Relaxed structures: In0.75Ga0.25As/In0.125Al0.875As0.4375Sb0.5625 on In0.75Al0.25As(001)

Each layer is strained to the substrate's lattice, and an alloy is one quasirandom cell.

A superlattice of the two layers (Al20As35Ga5In23Sb13), relaxed in r2SCAN:
96
Lattice="8.4584 0 0 0 8.4584 0 0 0 35.9013" pbc="T T T"
In 4.249 0.021 0.662
Ga 4.229 4.199 0.698
In 0.002 0.086 0.771
In 0.034 4.143 0.759
As 6.233 4.195 2.148
As 2.165 0 2.243
As 2.256 4.221 2.183
As 6.313 0.027 2.254
In 6.289 6.315 3.719
In 2.209 2.125 3.76
In 6.265 2.139 3.774
In 2.191 6.327 3.777
As 0.009 2.125 5.174
As 8.444 6.335 5.204
As 4.234 2.117 5.423
As 4.268 6.343 5.418
In 8.436 0.019 6.725
In 8.439 4.212 6.724
Ga 4.252 0.014 6.764
Ga 4.251 4.218 6.758
As 2.209 4.233 8.117
As 2.216 8.457 8.14
As 6.241 0.098 8.228
As 6.251 4.14 8.204
In 2.163 2.131 9.668
Ga 6.281 2.135 9.659
In 2.176 6.33 9.668
In 6.287 6.336 9.663
As 8.349 2.118 11.029
As -0.001 6.35 11.111
As 4.326 2.203 11.186
As 4.234 6.259 11.279
In 8.433 0.022 12.621
Ga 4.259 4.212 12.64
In 8.423 4.216 12.619
In 4.243 0.024 12.682
As 2.213 4.211 14.022
As 6.236 4.244 14.109
As 2.091 0.016 14.17
As 6.356 8.446 14.209
In 2.148 6.293 15.636
In 6.315 2.139 15.673
In 2.128 2.166 15.657
In 6.296 6.323 15.731
As 4.216 2.111 17.247
As 8.453 2.227 17.178
As 0.025 6.242 17.191
As 4.184 6.355 17.318
In 0.071 0.013 18.626
Al 4.14 0.045 18.618
Al 4.228 4.197 18.584
Al 8.439 4.227 18.593
As 2.218 0.124 20.132
Sb 2.112 4.122 20.128
Sb 6.243 0.009 20.197
Sb 6.325 4.211 20.197
In 2.204 6.445 21.633
Al 2.137 2.005 21.715
Al 6.229 6.355 21.738
Al 6.335 2.088 21.794
As 0.021 2.033 23.108
As 4.217 2.064 23.123
As 4.291 6.389 23.225
Sb 8.393 6.379 23.233
Al 4.231 4.205 24.407
Al 0.006 4.064 24.519
Al 4.241 0.025 24.588
Al 8.451 0.124 24.7
As 2.153 0.047 25.988
As 6.306 0.055 26.004
Sb 2.162 4.192 26.011
Sb 6.302 4.183 26.03
Al 2.136 6.464 27.391
Al 6.319 6.478 27.414
Al 2.237 2.003 27.506
Al 6.209 1.987 27.525
Sb 8.453 2.107 28.923
Sb 0.01 6.357 28.943
As 4.219 2.031 28.983
Sb 4.213 6.405 29.02
Al 4.24 4.085 30.356
Al 8.432 4.219 30.469
Al 4.151 0.132 30.563
In 0.075 0.019 30.737
Sb 2.144 4.1 31.94
Sb 6.299 4.179 32.025
As 2.278 0.148 32.149
Sb 6.192 0.031 32.23
In 2.284 6.375 33.519
Al 6.178 6.274 33.636
Al 2.162 2.086 33.661
Al 6.332 2.164 33.757
As 0.041 2.109 34.993
Sb 8.406 6.348 35.012
As 4.22 2.229 35.089
As 4.3 6.223 35.184
